Relaxed crystal structures

Li3MgSi4 (C2), relaxed in r2SCAN:
{"group": "I2", "cell": {"a": 9.67, "b": 5.445, "c": 9.729, "beta": 91.31}, "sites": [["Mg", "4c", 0.6393, 0.057, 0.0779], ["Li", "4c", 0.069, 0.3062, 0.8742], ["Li", "4c", 0.8701, 0.9029, 0.9214], ["Li", "4c", 0.427, 0.6453, 0.1321], ["Si", "4c", 0.7023, 0.5726, 0.1113], ["Si", "4c", 0.1076, 0.8334, 0.806], ["Si", "4c", 0.7984, 0.3797, 0.8911], ["Si", "4c", 0.389, 0.1283, 0.2011]]}

LiSi (I41/a), relaxed in r2SCAN:
{"group": "I4_1/a", "origin": 2, "cell": {"a": 9.314, "c": 5.741}, "sites": [["Li", "16f", 0.0807, 0.1147, 0.4459], ["Si", "16f", 0.1109, 0.0466, 0.9052]]}

Ti3VSi4 (Pm), relaxed in r2SCAN:
{"group": "Pm", "cell": {"a": 6.385, "b": 3.624, "c": 4.937, "beta": 89.3}, "sites": [["V", "1a", 0.179, 0, 0.127], ["Ti", "1b", 0.3271, 0.5, 0.6318], ["Ti", "1b", 0.8276, 0.5, 0.8698], ["Ti", "1a", 0.6786, 0, 0.3714], ["Si", "1a", 0.0497, 0, 0.6452], ["Si", "1b", 0.4514, 0.5, 0.146], ["Si", "1b", 0.966, 0.5, 0.3521], ["Si", "1a", 0.5441, 0, 0.8586]]}

Co3BeSi4 (R-3m), relaxed in r2SCAN:
{"group": "R-3m", "cell": {"a": 3.715, "c": 23.121}, "sites": [["Be", "3a", 0, 0, 0], ["Co", "6c", 0, 0, 0.3023], ["Co", "3b", 0, 0, 0.5], ["Si", "6c", 0, 0, 0.4014], ["Si", "6c", 0, 0, 0.2026]]}

Mn3BeSi4 (P4/mmm), relaxed in PBEsol:
{"group": "P4/mmm", "cell": {"a": 2.95, "c": 9.906}, "sites": [["Be", "1c", 0.5, 0.5, 0], ["Mn", "2g", 0, 0, 0.1315], ["Si", "2h", 0.5, 0.5, 0.2333], ["Si", "2g", 0, 0, 0.3732], ["Mn", "1d", 0.5, 0.5, 0.5]]}

Co3RuSi4 (R3), relaxed in r2SCAN:
{"group": "R3", "cell": {"a": 6.333, "c": 7.82}, "sites": [["Ru", "3a", 0, 0, 0.145], ["Co", "9b", 0.356, 0.4369, 0.2919], ["Si", "3a", 0, 0, 0.843], ["Si", "9b", 0.2955, 0.893, 0.0618]]}

TcCo3Si4 (R3), relaxed in r2SCAN:
{"group": "R3", "cell": {"a": 6.39, "c": 7.833}, "sites": [["Tc", "3a", 0, 0, 0.145], ["Co", "9b", 0.3507, 0.4326, 0.2958], ["Si", "3a", 0, 0, 0.8444], ["Si", "9b", 0.2924, 0.8906, 0.062]]}

Co3BeSi4 (R3), relaxed in r2SCAN:
{"group": "R3", "cell": {"a": 6.209, "c": 7.62}, "sites": [["Be", "3a", 0, 0, 0.145], ["Co", "9b", 0.362, 0.4177, 0.2816], ["Si", "3a", 0, 0, 0.8377], ["Si", "9b", 0.3002, 0.903, 0.0509]]}

Co3BeSi4 (P4/mmm), relaxed in PBEsol:
{"group": "P4/mmm", "cell": {"a": 2.668, "c": 12.692}, "sites": [["Be", "1a", 0, 0, 0], ["Co", "2h", 0.5, 0.5, 0.1041], ["Si", "2g", 0, 0, 0.2056], ["Si", "2g", 0, 0, 0.3894], ["Co", "1d", 0.5, 0.5, 0.5]]}

Co3BeSi4 (C2/m), relaxed in r2SCAN:
{"group": "I2/m", "cell": {"a": 9.172, "b": 3.719, "c": 11.194, "beta": 105.59}, "sites": [["Co", "2a", 0, 0, 0], ["Co", "4i", 0.0981, 0, 0.8022], ["Co", "4i", 0.6919, 0, 0.5971], ["Co", "2d", 0.5, 0, 0], ["Be", "4i", 0.5529, 0, 0.3981], ["Si", "4i", 0.2541, 0, -0.0027], ["Si", "4i", 0.1527, 0, 0.2072], ["Si", "4i", 0.6498, 0, 0.2039], ["Si", "4i", 0.9468, 0, 0.6007]]}

Co3BeSi4 (Immm), relaxed in r2SCAN:
{"group": "Immm", "cell": {"a": 3.726, "b": 18.834, "c": 5.252}, "sites": [["Co", "2a", 0, 0, 0], ["Co", "2c", 0.5, 0.5, 0], ["Co", "4h", 0, 0.5959, 0.5], ["Co", "4h", 0, 0.2014, 0.5], ["Be", "4j", 0.5, 0, 0.2611], ["Si", "8l", 0, 0.1011, 0.2589], ["Si", "8l", 0, 0.3017, 0.2554]]}

Co3BeSi4 (I-4m2), relaxed in PBEsol:
{"group": "I-4m2", "cell": {"a": 3.732, "c": 26.46}, "sites": [["Co", "2a", 0, 0, 0], ["Co", "2b", 0, 0, 0.5], ["Co", "4e", 0, 0, 0.0982], ["Co", "4e", 0, 0, 0.3005], ["Be", "4f", 0, 0.5, 0.0514], ["Si", "4f", 0, 0.5, 0.9489], ["Si", "4f", 0, 0.5, 0.1481], ["Si", "4f", 0, 0.5, 0.8502], ["Si", "2c", 0, 0.5, 0.25], ["Si", "2d", 0, 0.5, 0.75]]}

Co3BeSi4 (C2/m), relaxed in PBEsol:
{"group": "I2/m", "cell": {"a": 9.055, "b": 3.758, "c": 11.267, "beta": 105.21}, "sites": [["Co", "2a", 0, 0, 0], ["Co", "4i", 0.0965, 0, 0.7999], ["Co", "4i", 0.6875, 0, 0.5991], ["Co", "2d", 0.5, 0, 0], ["Si", "4i", 0.5706, 0, 0.3971], ["Be", "4i", 0.2562, 0, 1.0027], ["Si", "4i", 0.1593, 0, 0.2053], ["Si", "4i", 0.6494, 0, 0.1947], ["Si", "4i", 0.9418, 0, 0.5972]]}

Co3BeSi4 (R-3m), relaxed in r2SCAN:
{"group": "R-3m", "cell": {"a": 3.72, "c": 46.101}, "sites": [["Be", "6c", 0, 0, 0.0496], ["Co", "6c", 0, 0, 0.2992], ["Co", "6c", 0, 0, 0.3984], ["Co", "6c", 0, 0, 0.2004], ["Si", "6c", 0, 0, 0.3485], ["Si", "6c", 0, 0, 0.2496], ["Si", "6c", 0, 0, 0.4485], ["Si", "6c", 0, 0, 0.1503]]}

Co3BeSi4 (R-3m), relaxed in PBEsol:
{"group": "R-3m", "cell": {"a": 3.724, "c": 45.838}, "sites": [["Co", "3a", 0, 0, 0], ["Be", "6c", 0, 0, 0.3506], ["Co", "6c", 0, 0, 0.3017], ["Si", "6c", 0, 0, 0.0494], ["Si", "6c", 0, 0, 0.2519], ["Co", "6c", 0, 0, 0.0993], ["Si", "6c", 0, 0, 0.4498], ["Si", "6c", 0, 0, 0.1495], ["Co", "3b", 0, 0, 0.5]]}

Co3BeSi4 (R3m), relaxed in r2SCAN:
{"group": "R3m", "cell": {"a": 3.746, "c": 45.562}, "sites": [["Co", "3a", 0, 0, 0], ["Be", "3a", 0, 0, 0.3528], ["Si", "3a", 0, 0, 0.6474], ["Co", "3a", 0, 0, 0.3023], ["Co", "3a", 0, 0, 0.6988], ["Si", "3a", 0, 0, 0.0503], ["Be", "3a", 0, 0, 0.95], ["Si", "3a", 0, 0, 0.2531], ["Si", "3a", 0, 0, 0.7493], ["Co", "3a", 0, 0, 0.1003], ["Co", "3a", 0, 0, 0.9009], ["Si", "3a", 0, 0, 0.4505], ["Si", "3a", 0, 0, 0.5519], ["Si", "3a", 0, 0, 0.1507], ["Si", "3a", 0, 0, 0.851], ["Co", "3a", 0, 0, 0.5011]]}
